Relaxed structures from a DFT study of Co on Sc's site in ScAl7N8 (Cm)

They can include metastable forms and reference structures, such as a clean host or a free molecule. Learned potentials proposed many of the starting structures, and made any amorphous part.

A periodic cell (Al28CoN32Sc3, atomic moments summing to 3.6 μB), relaxed in r2SCAN:
64
Lattice="-5.0116 6.3218 5.4805 5.0116 6.3218 -5.4805 -5.0257 6.3218 -5.484" pbc="T T T"
Al 0.031 11.071 -8.229
N -0.626 9.502 -7.434
Al -2.511 9.49 -7.332
Al -2.447 12.644 -7.309
N -0.529 12.646 -7.297
Al -2.516 15.796 -7.335
N -3.022 6.308 -5.472
Al 0.01 6.321 -5.46
N 1.933 6.319 -5.466
Al -4.98 9.463 -5.474
N -3.029 9.484 -5.471
Sc -0.022 9.492 -5.476
N 2.062 9.472 -5.479
N -2.963 12.642 -5.484
Al -4.979 15.822 -5.476
N -3.029 15.797 -5.473
N -5.581 7.914 -4.572
Al 2.554 7.885 -4.56
N -0.617 7.807 -4.505
Al -2.504 7.879 -4.54
N -5.604 10.947 -4.499
Al -2.473 11.081 -4.531
N -0.587 11.17 -4.458
Al -2.471 14.203 -4.531
N -5.599 14.34 -4.496
N -5.548 17.37 -4.547
Al -4.991 7.89 -2.773
N -3.077 4.728 -2.723
Al 0.036 4.762 -2.747
N 1.954 4.759 -2.745
N -3.086 7.914 -2.724
Al 0.026 7.884 -2.747
N 1.942 7.883 -2.74
Al -4.993 11.041 -2.735
N -3.079 11.056 -2.717
Al 0.029 11.098 -2.688
Al -4.989 14.244 -2.731
N -3.075 14.23 -2.717
N -5.642 9.457 -1.965
N -0.619 6.321 -1.942
Al -2.438 3.16 -1.825
N -0.52 3.17 -1.829
Al -2.505 6.323 -1.844
Al -2.441 9.482 -1.827
N -0.523 9.48 -1.83
Al -7.491 12.637 -1.818
N -5.568 12.642 -1.827
Al -2.507 12.642 -1.807
N -0.605 12.665 -1.825
Al -4.978 6.323 0.037
N -3.018 6.323 0.02
Sc -0.014 6.322 0.003
Sc -5.025 9.475 -0.008
N -2.94 9.497 0.004
Co -9.992 12.637 -0.002
Al -2.464 4.716 0.949
Al -7.5 11.069 0.942
Al -2.435 11.083 0.918
N -5.596 7.804 1.012
Al -2.459 7.928 0.95
N -5.617 11.153 0.976
N -3.078 4.751 2.76
Al -4.972 7.886 2.778
N -3.068 7.89 2.763

A periodic cell (Al28CoN32Sc3, charge +2), relaxed in r2SCAN:
64
Lattice="-5.0116 6.3218 5.4805 5.0116 6.3218 -5.4805 -5.0257 6.3218 -5.484" pbc="T T T"
Al 0.05 11.101 -8.189
N -0.619 9.531 -7.445
Al -2.503 9.504 -7.334
Al -2.457 12.645 -7.29
N -0.532 12.646 -7.265
Co -4.972 6.322 -5.467
N -3.152 6.323 -5.467
Al 0.002 6.323 -5.459
N 1.915 6.322 -5.456
Al -4.95 9.478 -5.498
N -3.018 9.497 -5.466
Sc -0.031 9.503 -5.47
N 2.066 9.457 -5.461
N -2.976 12.645 -5.469
Al -4.949 15.811 -5.497
N -3.018 15.793 -5.466
N -5.529 7.802 -4.604
Al 2.518 7.872 -4.558
N -5.527 17.487 -4.6
N -0.638 7.803 -4.513
Al -2.507 7.926 -4.51
N -5.591 10.908 -4.485
Al -2.472 11.098 -4.512
Al -2.473 14.192 -4.511
N -5.591 14.381 -4.484
N -0.582 11.176 -4.42
N -3.076 4.731 -2.708
Al 0.027 4.773 -2.745
N 1.953 4.765 -2.745
Al -4.962 7.868 -2.71
N -3.077 7.915 -2.708
Al 0.026 7.873 -2.746
N 1.953 7.88 -2.746
Al -4.985 11.032 -2.719
Al 0.061 11.046 -2.679
N -3.063 11.068 -2.693
N -3.064 14.221 -2.693
Al -4.985 14.256 -2.719
N -5.63 9.436 -1.963
N -0.605 6.323 -1.922
Al -7.514 9.463 -1.853
Al -7.491 12.644 -1.859
Al -2.438 3.159 -1.809
N -0.519 3.178 -1.82
Al -2.487 6.323 -1.824
Al -2.438 9.486 -1.808
N -0.519 9.468 -1.819
N -5.584 12.644 -1.815
Al -2.539 12.645 -1.777
N -0.546 12.643 -1.688
N -2.999 6.323 0.039
Sc -0.025 6.323 0.029
Sc -5.042 9.465 0.011
N -2.945 9.511 0.021
Al -4.958 6.323 0.07
Al -2.493 11.096 0.924
Al -2.454 4.706 0.959
Al -2.454 7.939 0.959
Al -7.518 11.042 0.971
N -5.649 11.165 0.968
N -5.593 7.791 1.062
N -3.065 4.745 2.774
Al -4.951 7.92 2.802
N -3.065 7.9 2.774

A periodic cell (Al28CoN32Sc3, charge +2, atomic moments summing to 1.8 μB), relaxed in r2SCAN:
64
Lattice="-5.0116 6.3218 5.4805 5.0116 6.3218 -5.4805 -5.0257 6.3218 -5.484" pbc="T T T"
Al 0.043 11.096 -8.183
N -0.619 9.521 -7.447
Al -2.505 9.497 -7.342
Al -2.458 12.644 -7.294
N -0.535 12.645 -7.272
Al -2.508 15.789 -7.344
Al 0.003 6.322 -5.475
N 1.923 6.32 -5.472
N 2.079 9.445 -5.472
Al -4.955 9.469 -5.507
N -3.026 9.488 -5.478
Sc -0.026 9.487 -5.48
N -2.978 12.644 -5.479
Al -4.957 15.815 -5.509
N -3.028 15.8 -5.478
N -5.533 7.806 -4.577
Al 2.517 7.862 -4.554
N -5.523 17.476 -4.566
N -0.647 7.792 -4.516
Al -2.515 7.926 -4.515
N -5.593 10.906 -4.499
Al -2.474 11.093 -4.528
N -0.583 11.168 -4.453
Al -2.473 14.194 -4.528
N -5.591 14.38 -4.498
Al 0.028 4.771 -2.751
Al 0.024 7.873 -2.751
N -3.079 4.731 -2.715
N 1.952 4.764 -2.75
Al -4.971 7.869 -2.711
N -3.082 7.912 -2.715
N 1.948 7.879 -2.749
Al -4.987 11.033 -2.735
N -3.066 11.065 -2.711
Al 0.059 11.056 -2.713
N -3.064 14.221 -2.71
Al -4.986 14.253 -2.732
N -5.634 9.442 -1.972
N -0.61 6.321 -1.935
Al -7.503 12.641 -1.88
Al -2.434 3.15 -1.823
N -0.517 3.167 -1.835
Al -2.49 6.322 -1.829
Al -2.435 9.492 -1.825
N -0.519 9.478 -1.836
N -5.591 12.643 -1.829
Al -2.529 12.642 -1.802
N -0.54 12.651 -1.769
N -3.003 6.321 0.03
Sc -0.026 6.321 0.016
Sc -5.036 9.48 -0.006
N -2.929 9.518 0.009
Co -10.01 12.637 -0.017
N -8.168 12.643 -0.02
Al -4.964 6.324 0.053
Al -2.453 4.702 0.942
Al -2.452 7.94 0.943
Al -2.49 11.101 0.925
N -5.594 7.803 1.024
Al -7.523 11.037 0.965
N -5.656 11.172 0.964
N -3.066 4.741 2.75
Al -4.948 7.914 2.762
N -3.062 7.902 2.751

A periodic cell (Al28CoN32Sc3, charge +2, atomic moments summing to 3.6 μB), relaxed in r2SCAN:
64
Lattice="-5.0116 6.3218 5.4805 5.0116 6.3218 -5.4805 -5.0257 6.3218 -5.484" pbc="T T T"
Al 0.039 11.085 -8.203
N -0.625 9.517 -7.447
Al -2.51 9.498 -7.341
Al -2.455 12.643 -7.303
N -0.535 12.643 -7.29
Al -2.509 15.789 -7.34
Co -4.97 6.321 -5.475
N -3.119 6.321 -5.47
Al 0.009 6.321 -5.466
N 1.933 6.322 -5.471
Al -4.967 9.485 -5.498
N -3.03 9.495 -5.477
Sc -0.025 9.493 -5.484
N 2.077 9.456 -5.473
N -2.973 12.643 -5.484
Al -4.966 15.802 -5.497
N -3.03 15.791 -5.477
N -5.519 7.862 -4.585
Al 2.53 7.877 -4.565
N -5.519 17.425 -4.585
N -0.642 7.798 -4.518
Al -2.512 7.94 -4.512
N -5.599 10.927 -4.494
Al -2.472 11.095 -4.531
N -0.583 11.168 -4.453
Al -2.472 14.191 -4.531
N -5.598 14.36 -4.494
Al 0.023 4.77 -2.754
N 1.954 4.762 -2.757
Al 0.023 7.873 -2.754
N 1.954 7.881 -2.757
N -3.082 4.728 -2.716
Al -4.973 7.88 -2.723
N -3.082 7.916 -2.716
Al -4.99 11.034 -2.734
N -3.064 11.067 -2.708
Al 0.047 11.053 -2.705
N -3.064 14.22 -2.708
Al -4.99 14.253 -2.733
N -5.636 9.448 -1.967
N -0.612 6.321 -1.941
Al -7.494 12.643 -1.887
Al -2.438 3.157 -1.822
N -0.521 3.174 -1.832
Al -2.496 6.322 -1.835
Al -2.437 9.486 -1.822
N -0.52 9.469 -1.831
N -5.583 12.643 -1.819
Al -2.524 12.643 -1.803
N -0.549 12.643 -1.767
Al -4.969 6.321 0.046
N -3.01 6.322 0.022
Sc -0.024 6.321 0.012
Sc -5.036 9.471 -0.003
N -2.934 9.509 0.007
Al -2.459 4.714 0.943
Al -2.458 7.929 0.943
Al -2.482 11.089 0.915
N -5.595 7.797 1.028
Al -7.523 11.025 0.968
N -5.654 11.167 0.962
N -3.071 4.744 2.759
Al -4.964 7.912 2.776
N -3.071 7.898 2.759

A periodic cell (Al28CoN32Sc3, charge +4), relaxed in r2SCAN:
64
Lattice="-5.0116 6.3218 5.4805 5.0116 6.3218 -5.4805 -5.0257 6.3218 -5.484" pbc="T T T"
N -0.759 11.862 -9.783
N -0.765 13.338 -9.778
Al 0.06 11.162 -8.109
N -0.599 9.553 -7.485
Al -2.467 9.513 -7.39
Al -2.468 12.643 -7.255
N -0.538 12.642 -7.133
Al -4.832 9.735 -5.675
Al -4.84 15.578 -5.663
N 2.101 9.411 -5.468
N -3.004 9.497 -5.503
Sc -0.014 9.504 -5.502
N -3.015 12.644 -5.452
N -3.008 15.793 -5.5
Al 2.384 7.804 -4.561
N -0.637 7.807 -4.544
Al -2.492 7.944 -4.532
N -5.586 10.879 -4.51
Al -2.449 11.112 -4.518
Al -2.452 14.18 -4.52
N -5.589 14.419 -4.506
N -0.57 11.158 -4.424
Al 0.02 4.804 -2.791
Al 0.014 7.848 -2.782
Al -4.966 11.009 -2.751
N -3.084 4.736 -2.735
N 1.936 4.78 -2.741
N -3.088 7.908 -2.74
N 1.932 7.867 -2.737
Al 0.079 11.014 -2.71
N -3.053 11.06 -2.72
N -3.049 14.227 -2.72
Al -4.964 14.282 -2.748
Al -4.952 7.802 -2.605
N -5.616 9.414 -2.009
Al -7.458 12.647 -1.957
N -0.524 3.195 -1.863
N -0.611 6.324 -1.931
Al -7.486 9.458 -1.903
N -0.526 9.457 -1.856
N -5.575 12.644 -1.889
Al -2.444 3.153 -1.827
Al -2.486 6.32 -1.838
Al -2.446 9.493 -1.826
Al -2.597 12.643 -1.814
N -0.512 12.652 -1.752
Co -9.834 12.741 -0.184
N -2.964 6.322 0.038
Sc -0.068 6.331 0.036
Sc -5.028 9.471 -0.021
N -2.919 9.551 0.007
N -8.086 12.636 -0.038
Al -5.068 12.645 -0.044
N -3.188 12.643 -0.047
Al -4.924 6.323 0.125
Al -2.45 4.678 0.93
Al -2.452 7.969 0.929
N -5.653 11.166 0.934
Al -2.596 11.159 0.91
Al -7.512 11.027 0.95
N -5.583 7.812 1.05
N -3.052 4.733 2.74
N -3.05 7.917 2.739
Al -4.929 7.963 2.759

A periodic cell (Al28CoN32Sc3, charge -2, atomic moments summing to 1.9 μB), relaxed in r2SCAN:
64
Lattice="-5.0116 6.3218 5.4805 5.0116 6.3218 -5.4805 -5.0257 6.3218 -5.484" pbc="T T T"
Al 0.003 11.073 -8.272
N -0.638 9.491 -7.427
Al -2.52 9.488 -7.332
Al -2.447 12.643 -7.307
N -0.533 12.643 -7.284
Al -2.52 15.799 -7.332
Al -0.066 6.321 -5.461
N 1.87 6.322 -5.469
Al -5.006 9.402 -5.454
N -3.036 9.492 -5.469
Sc -0.018 9.492 -5.48
N 2.051 9.474 -5.486
N -2.964 12.643 -5.478
N -3.036 15.794 -5.469
Al -5.006 15.885 -5.454
Al 2.575 7.862 -4.57
N -0.593 7.837 -4.478
N -5.625 7.947 -4.513
Al -2.492 7.885 -4.545
N -5.607 10.951 -4.512
Al -2.473 11.079 -4.527
N -0.589 11.16 -4.471
Al -2.474 14.207 -4.527
N -5.607 14.334 -4.512
N -5.626 17.339 -4.513
Al -5.008 7.89 -2.791
N -3.087 4.725 -2.722
Al 0.03 4.75 -2.732
N 1.933 4.762 -2.724
N -3.086 7.919 -2.721
Al 0.03 7.893 -2.733
N 1.934 7.881 -2.724
Al -4.994 11.037 -2.746
N -3.09 11.046 -2.723
Al 0.011 11.121 -2.666
N -3.09 14.24 -2.723
Al -4.994 14.25 -2.747
Al -2.52 6.321 -1.852
N -0.633 6.322 -1.94
N -5.649 9.473 -1.948
N -5.551 12.644 -1.873
N -0.653 12.643 -1.887
Al -2.446 3.158 -1.825
N -0.531 3.165 -1.823
Al -2.445 9.486 -1.824
N -0.53 9.478 -1.822
Al -7.479 12.643 -1.838
Al -2.491 12.643 -1.789
Al -4.988 6.322 0.044
N -3.026 6.322 0.016
Sc -0.016 6.321 0.002
Sc -5.03 9.473 0
N -2.961 9.491 -0.005
Co -9.655 12.642 -0.019
N -7.748 12.644 -0.014
Al -2.465 4.707 0.94
Al -2.464 7.936 0.941
Al -7.504 11.08 0.934
Al -2.437 11.103 0.911
N -5.601 7.805 1.01
N -5.605 11.127 1.003
N -3.078 4.747 2.743
N -3.078 7.896 2.744
Al -5 7.843 2.814

A periodic cell (Al28CoN32Sc3, charge -4), relaxed in r2SCAN:
64
Lattice="-5.0116 6.3218 5.4805 5.0116 6.3218 -5.4805 -5.0257 6.3218 -5.484" pbc="T T T"
Al 0.013 11.085 -8.268
N -0.622 9.518 -7.409
Al -2.495 9.498 -7.343
Al -2.43 12.645 -7.29
N -0.52 12.641 -7.249
Al -0.16 6.322 -5.457
Al -4.949 9.285 -5.509
N 2.047 9.447 -5.506
N -2.979 9.516 -5.466
Sc -5.016 12.629 -5.481
N -2.932 12.645 -5.461
N -2.995 15.778 -5.463
Al -4.963 15.953 -5.484
N -2.703 6.31 -5.394
N 1.797 6.32 -5.442
Sc -0.025 9.514 -5.447
Al 2.582 7.846 -4.576
N -5.57 10.903 -4.565
N -5.572 14.355 -4.563
N -5.624 7.913 -4.489
Al -2.508 7.885 -4.544
N -0.594 7.855 -4.458
Al -2.436 11.09 -4.49
Al -2.438 14.2 -4.491
N -5.607 17.356 -4.498
N -0.549 11.172 -4.399
Al -5.002 7.876 -2.784
Al -5.069 11.02 -2.764
Al -5.071 14.258 -2.76
N -3.088 4.722 -2.711
Al 0.038 4.748 -2.728
N 1.946 4.78 -2.719
N -3.088 7.922 -2.713
Al 0.035 7.905 -2.725
N 1.94 7.866 -2.715
N -3.17 11.029 -2.738
N -3.175 14.262 -2.741
Al 0.092 11.21 -2.485
Al -2.508 6.321 -1.862
N -0.623 6.326 -1.94
N -5.635 9.444 -1.923
Al -7.508 9.466 -1.856
N -5.61 12.64 -1.88
N -0.922 12.648 -1.932
Al -2.452 3.137 -1.836
N -0.548 3.19 -1.838
Al -2.446 9.508 -1.84
N -0.536 9.473 -1.827
Al -7.674 12.643 -1.786
Al -2.684 12.647 -1.795
N -2.999 6.318 0.004
Sc -5.02 9.453 0.034
N -2.95 9.514 -0.029
Al -4.965 6.322 0.101
Al -2.422 4.673 0.901
Al -2.422 7.958 0.898
Al -7.505 11.069 0.949
Al -2.416 11.119 0.901
N -5.6 11.11 1.02
N -5.561 7.8 1.078
N -2.993 4.677 2.672
N -2.985 7.966 2.663
Al -4.917 7.776 3.002
Co -4.614 6.394 4.99

A periodic cell (Al28CoN32Sc3, charge -4, atomic moments summing to 1.7 μB), relaxed in r2SCAN:
64
Lattice="-5.0116 6.3218 5.4805 5.0116 6.3218 -5.4805 -5.0257 6.3218 -5.484" pbc="T T T"
Al 0.011 11.067 -8.278
N -0.61 9.464 -7.464
Al -2.486 9.478 -7.35
Al -2.423 12.646 -7.305
N -0.513 12.641 -7.273
N 1.866 6.321 -5.465
Al -4.963 9.267 -5.525
N 2.024 9.438 -5.488
N -2.979 9.501 -5.468
Sc -0.045 9.463 -5.503
N -2.881 12.647 -5.492
N -3.01 15.799 -5.459
Al -4.987 15.918 -5.467
N -2.826 6.316 -5.378
Al -0.077 6.323 -5.432
Sc -4.985 12.607 -5.33
Al 2.581 7.858 -4.554
N -5.641 10.814 -4.57
N -5.636 14.401 -4.571
N -5.62 7.895 -4.466
Al -2.499 7.88 -4.522
Al -2.451 11.09 -4.514
N -0.557 11.139 -4.478
Al -2.444 14.198 -4.502
N -5.592 17.366 -4.523
N -0.594 7.832 -4.443
Al -4.999 7.903 -2.763
Al -5.012 11.126 -2.825
Al -5.009 14.14 -2.822
N -3.091 4.735 -2.695
Al 0.036 4.777 -2.708
N 1.954 4.77 -2.729
N -3.082 7.917 -2.694
Al 0.035 7.884 -2.698
N 1.944 7.885 -2.71
N -3.101 11.013 -2.725
Al 0.032 11.111 -2.654
N -3.096 14.262 -2.715
N -0.79 12.598 -2.014
N -0.56 3.212 -1.854
N -0.608 6.331 -1.899
N -5.628 9.501 -1.947
Al -2.454 3.164 -1.82
Al -2.486 6.321 -1.83
Al -7.502 9.491 -1.849
Al -2.442 9.489 -1.821
N -0.527 9.477 -1.826
N -5.635 12.639 -1.775
Al -2.584 12.632 -1.826
Al -7.615 12.666 -1.739
N -3.025 6.311 0.023
Sc -5.038 9.492 0.014
N -2.97 9.518 -0.016
Al -4.985 6.327 0.067
Al -2.461 4.673 0.93
Al -2.456 7.951 0.911
Al -2.401 11.107 0.905
N -5.563 7.819 1.043
Al -7.508 11.085 0.97
N -5.608 11.141 1.031
N -3.066 4.732 2.735
N -3.025 7.926 2.694
Al -4.942 7.838 2.939
Co -4.766 6.543 5.06

A periodic cell (Al28CoN32Sc3, charge -4, atomic moments summing to 2.9 μB), relaxed in r2SCAN:
64
Lattice="-5.0116 6.3218 5.4805 5.0116 6.3218 -5.4805 -5.0257 6.3218 -5.484" pbc="T T T"
Al 0.011 11.067 -8.269
N -0.612 9.467 -7.448
Al -2.488 9.478 -7.339
Al -2.461 12.644 -7.29
N -0.548 12.642 -7.296
N -2.856 6.317 -5.477
N 1.914 6.322 -5.451
Al -4.97 9.304 -5.487
N -2.999 9.468 -5.477
Sc -0.025 9.464 -5.495
N 2.04 9.48 -5.47
N -2.934 12.644 -5.485
N -3.007 15.816 -5.471
Al -4.973 15.944 -5.474
Al -0.017 6.321 -5.398
Sc -5.131 12.634 -5.282
Al -2.493 7.854 -4.552
N -5.599 10.763 -4.556
N -5.603 14.504 -4.551
N -5.612 7.91 -4.477
Al 2.589 7.887 -4.547
Al -2.494 11.088 -4.532
N -0.593 11.144 -4.505
Al -2.485 14.195 -4.526
N -5.583 17.397 -4.518
N -0.59 7.825 -4.439
Al -5.002 7.904 -2.769
Al -4.988 11.143 -2.821
Al -4.985 14.139 -2.818
N -3.084 4.731 -2.725
Al 0.031 4.765 -2.687
N 1.944 4.759 -2.72
N -3.084 7.914 -2.724
Al 0.029 7.878 -2.686
N 1.938 7.888 -2.712
N -3.063 11.025 -2.708
Al 0.015 11.086 -2.723
N -3.062 14.259 -2.704
N -0.686 12.625 -2.011
Al -2.5 6.321 -1.852
N -0.624 6.322 -1.906
N -5.626 9.503 -1.949
Al -2.449 3.172 -1.808
N -0.539 3.16 -1.837
Al -7.503 9.488 -1.85
Al -2.447 9.474 -1.809
N -0.533 9.49 -1.83
Al -7.477 12.648 -1.824
Al -2.524 12.641 -1.819
N -5.553 12.644 -1.719
Al -5.006 6.322 0.022
N -3.073 6.321 -0.036
Sc -5.027 9.496 0.001
N -2.96 9.488 0.01
Al -7.499 11.106 0.934
Al -2.405 11.084 0.926
Al -2.409 4.763 0.973
N -5.596 7.816 0.991
Al -2.413 7.876 0.968
N -5.601 11.141 1.04
N -3.097 4.729 2.763
Al -4.987 7.861 2.797
N -3.085 7.916 2.753
Co -4.923 6.398 5.227

A periodic cell (Al28CoN32Sc3, charge -3, atomic moments summing to 1.2 μB), relaxed in r2SCAN:
64
Lattice="-5.0116 6.3218 5.4805 5.0116 6.3218 -5.4805 -5.0257 6.3218 -5.484" pbc="T T T"
Al 0.021 11.093 -8.293
N -0.611 9.493 -7.465
Al -2.491 9.494 -7.352
Al -2.441 12.65 -7.299
N -0.527 12.637 -7.254
N 1.873 6.316 -5.473
Co -4.747 6.805 -5.482
Al -4.926 9.26 -5.512
Sc -0.102 9.484 -5.486
N 1.984 9.472 -5.499
N -2.93 9.554 -5.489
Sc -5.022 12.602 -5.486
N -2.942 12.654 -5.466
N -3.025 15.77 -5.461
Al -4.989 15.878 -5.456
Al -2.609 7.827 -4.617
N -0.636 7.804 -4.492
Al 2.475 7.88 -4.545
N -5.578 10.898 -4.535
Al -2.438 11.098 -4.518
N -0.559 11.17 -4.452
Al -2.434 14.204 -4.507
N -5.577 14.314 -4.533
N -5.578 17.349 -4.533
N -5.77 8.013 -4.395
Al -4.998 7.874 -2.769
Al -4.989 11.011 -2.761
Al -4.978 14.24 -2.761
N -3.083 4.737 -2.735
Al 0.033 4.76 -2.746
N 1.949 4.774 -2.738
N -3.079 7.918 -2.713
Al -0.009 7.886 -2.742
N 1.89 7.88 -2.697
N -3.081 11.043 -2.723
Al 0.036 11.104 -2.666
N -3.073 14.231 -2.713
Al -2.509 6.321 -1.857
N -0.63 6.318 -1.94
N -5.634 9.468 -1.906
Al -7.468 12.63 -1.85
N -5.535 12.632 -1.891
N -0.631 12.596 -1.873
Al -2.459 3.173 -1.824
N -0.562 3.217 -1.847
Al -7.52 9.469 -1.839
Al -2.435 9.481 -1.834
N -0.526 9.474 -1.825
Al -2.469 12.631 -1.79
N -7.789 12.555 -0.068
N -3.003 6.312 0.015
Sc -4.998 9.46 0.035
N -2.925 9.493 -0.007
Al -5.081 12.632 0.003
Al -4.964 6.327 0.074
Al -2.442 4.674 0.924
Al -2.433 7.927 0.928
Al -7.501 11.064 0.92
Al -2.388 11.109 0.903
N -5.599 11.127 0.991
N -5.561 7.802 1.069
N -3.059 4.727 2.73
N -3.025 7.896 2.721
Al -4.944 7.847 2.949

A periodic cell (Al28CoN32Sc3, charge -1, atomic moments summing to 2.7 μB), relaxed in r2SCAN:
64
Lattice="-5.0116 6.3218 5.4805 5.0116 6.3218 -5.4805 -5.0257 6.3218 -5.484" pbc="T T T"
Al 0.017 11.069 -8.252
N -0.631 9.497 -7.429
Al -2.517 9.489 -7.332
Al -2.446 12.643 -7.309
N -0.53 12.643 -7.29
Al -2.517 15.797 -7.332
Al -0.008 6.321 -5.461
N 1.92 6.321 -5.467
Al -4.991 9.435 -5.461
N -3.032 9.49 -5.471
Sc -0.015 9.488 -5.48
N 2.063 9.473 -5.482
N -2.958 12.643 -5.48
N -3.032 15.797 -5.471
Al -4.99 15.851 -5.461
Al -2.502 7.872 -4.552
Al 2.582 7.88 -4.561
N -0.606 7.817 -4.498
N -5.585 7.937 -4.528
N -5.599 10.953 -4.504
Al -2.468 11.077 -4.529
N -0.583 11.158 -4.47
Al -2.469 14.209 -4.529
N -5.599 14.334 -4.504
N -5.585 17.35 -4.528
Al -4.994 7.895 -2.771
N -3.083 4.728 -2.725
Al 0.028 4.757 -2.744
N 1.94 4.761 -2.735
N -3.083 7.915 -2.725
Al 0.028 7.886 -2.744
N 1.94 7.882 -2.736
Al -4.992 11.04 -2.736
N -3.081 11.054 -2.718
Al 0.027 11.102 -2.687
Al -4.992 14.246 -2.737
N -3.081 14.233 -2.718
N -0.625 6.322 -1.94
N -5.643 9.467 -1.948
N -0.613 12.643 -1.869
Al -2.441 3.162 -1.828
N -0.524 3.168 -1.827
Al -2.512 6.321 -1.848
Al -2.441 9.481 -1.828
N -0.524 9.475 -1.827
Al -7.488 12.643 -1.813
N -5.558 12.643 -1.841
Al -2.484 12.643 -1.805
Al -4.981 6.321 0.04
N -3.02 6.321 0.019
Sc -0.01 6.322 0.001
Sc -5.027 9.477 0
N -2.949 9.492 -0.001
Co -9.954 12.643 -0.011
N -7.95 12.643 -0.007
Al -2.459 4.714 0.947
Al -2.459 7.929 0.947
Al -7.514 11.093 0.928
Al -2.429 11.084 0.919
N -5.594 7.806 1.011
N -5.617 11.148 0.983
N -3.073 4.749 2.754
Al -4.985 7.862 2.794
N -3.073 7.894 2.754

A periodic cell (Al28CoN32Sc3, charge +1, atomic moments summing to 0.9 μB), relaxed in r2SCAN:
64
Lattice="-5.0116 6.3218 5.4805 5.0116 6.3218 -5.4805 -5.0257 6.3218 -5.484" pbc="T T T"
Al 0.04 11.093 -8.202
N -0.623 9.517 -7.445
Al -2.51 9.496 -7.339
Al -2.457 12.643 -7.301
N -0.535 12.643 -7.269
Al -2.51 15.79 -7.339
Al 0.011 6.321 -5.47
N 1.936 6.321 -5.476
Al -4.966 9.443 -5.49
N 2.076 9.449 -5.472
N -3.029 9.486 -5.476
Sc -0.021 9.482 -5.483
N -2.973 12.643 -5.479
Al -4.965 15.843 -5.49
N -3.029 15.8 -5.476
Al 2.55 7.867 -4.555
N -5.534 7.816 -4.55
N -0.643 7.795 -4.516
Al -2.524 7.897 -4.531
N -5.592 10.91 -4.5
Al -2.472 11.084 -4.532
N -0.582 11.159 -4.463
Al -2.472 14.202 -4.532
N -5.592 14.376 -4.5
N -5.533 17.47 -4.549
Al 0.021 4.766 -2.752
Al 0.021 7.877 -2.752
N -3.077 4.73 -2.713
N 1.943 4.762 -2.748
Al -4.972 7.871 -2.722
N -3.077 7.913 -2.713
N 1.943 7.88 -2.748
Al -4.989 11.034 -2.732
N -3.068 11.065 -2.713
Al 0.052 11.067 -2.712
N -3.068 14.222 -2.713
Al -4.989 14.252 -2.732
N -5.635 9.447 -1.965
N -0.61 6.322 -1.93
Al -7.506 12.644 -1.855
Al -2.436 3.156 -1.824
N -0.519 3.164 -1.832
Al -2.493 6.321 -1.833
Al -2.437 9.487 -1.824
N -0.52 9.479 -1.832
N -5.586 12.643 -1.828
Al -2.498 12.643 -1.811
N -0.547 12.644 -1.813
N -3.002 6.322 0.029
Sc -0.021 6.322 0.018
Sc -5.033 9.483 -0.003
N -2.936 9.515 0.009
N -8.153 12.643 -0.014
Al -4.966 6.322 0.052
Al -2.453 4.704 0.944
Al -2.453 7.94 0.944
Al -7.535 11.068 0.95
Al -2.462 11.097 0.926
N -5.594 7.806 1.017
N -5.654 11.169 0.965
N -3.065 4.742 2.752
Al -4.959 7.898 2.768
N -3.065 7.901 2.752
Co -5 6.321 5.449

A periodic cell (Al28CoN32Sc3, charge +1, atomic moments summing to 2.7 μB), relaxed in r2SCAN:
64
Lattice="-5.0116 6.3218 5.4805 5.0116 6.3218 -5.4805 -5.0257 6.3218 -5.484" pbc="T T T"
Al 0.028 11.078 -8.213
N -0.624 9.508 -7.437
Al -2.509 9.496 -7.336
Al -2.453 12.643 -7.306
N -0.533 12.644 -7.29
Al -2.513 15.789 -7.34
Co -4.999 6.315 -5.476
Al 0.014 6.326 -5.466
N 1.938 6.315 -5.468
N -3.11 6.351 -5.489
Al -4.96 9.475 -5.489
N -3.025 9.5 -5.474
Sc -0.016 9.49 -5.48
N 2.081 9.456 -5.471
N -2.966 12.645 -5.484
Al -4.981 15.814 -5.487
N -3.035 15.798 -5.477
N -5.524 7.879 -4.57
Al 2.553 7.87 -4.56
N -5.546 17.399 -4.561
N -0.635 7.801 -4.514
Al -2.512 7.922 -4.527
N -5.595 10.932 -4.495
Al -2.468 11.092 -4.53
N -0.581 11.167 -4.456
Al -2.473 14.199 -4.529
N -5.599 14.349 -4.495
Al 0.024 4.767 -2.754
N 1.948 4.76 -2.754
Al 0.025 7.877 -2.753
N 1.948 7.88 -2.752
N -3.084 4.728 -2.718
Al -4.973 7.882 -2.735
N -3.08 7.915 -2.718
Al -4.988 11.038 -2.731
N -3.069 11.061 -2.711
Al 0.045 11.068 -2.7
Al -4.99 14.247 -2.731
N -3.067 14.218 -2.71
N -5.638 9.45 -1.964
N -0.616 6.321 -1.941
Al -7.502 12.648 -1.859
Al -2.435 3.153 -1.824
N -0.518 3.171 -1.832
Al -2.499 6.322 -1.838
Al -2.438 9.484 -1.823
N -0.521 9.472 -1.832
N -5.584 12.641 -1.821
Al -2.504 12.636 -1.802
N -0.553 12.645 -1.797
Al -4.972 6.321 0.044
N -3.012 6.319 0.022
Sc -0.017 6.32 0.007
Sc -5.038 9.479 -0.002
N -2.945 9.502 0.005
Al -2.454 4.711 0.947
Al -2.459 7.929 0.944
Al -2.457 11.079 0.919
N -5.595 7.802 1.02
Al -7.535 11.052 0.954
N -5.658 11.174 0.963
N -3.07 4.746 2.758
Al -4.961 7.898 2.775
N -3.067 7.901 2.754
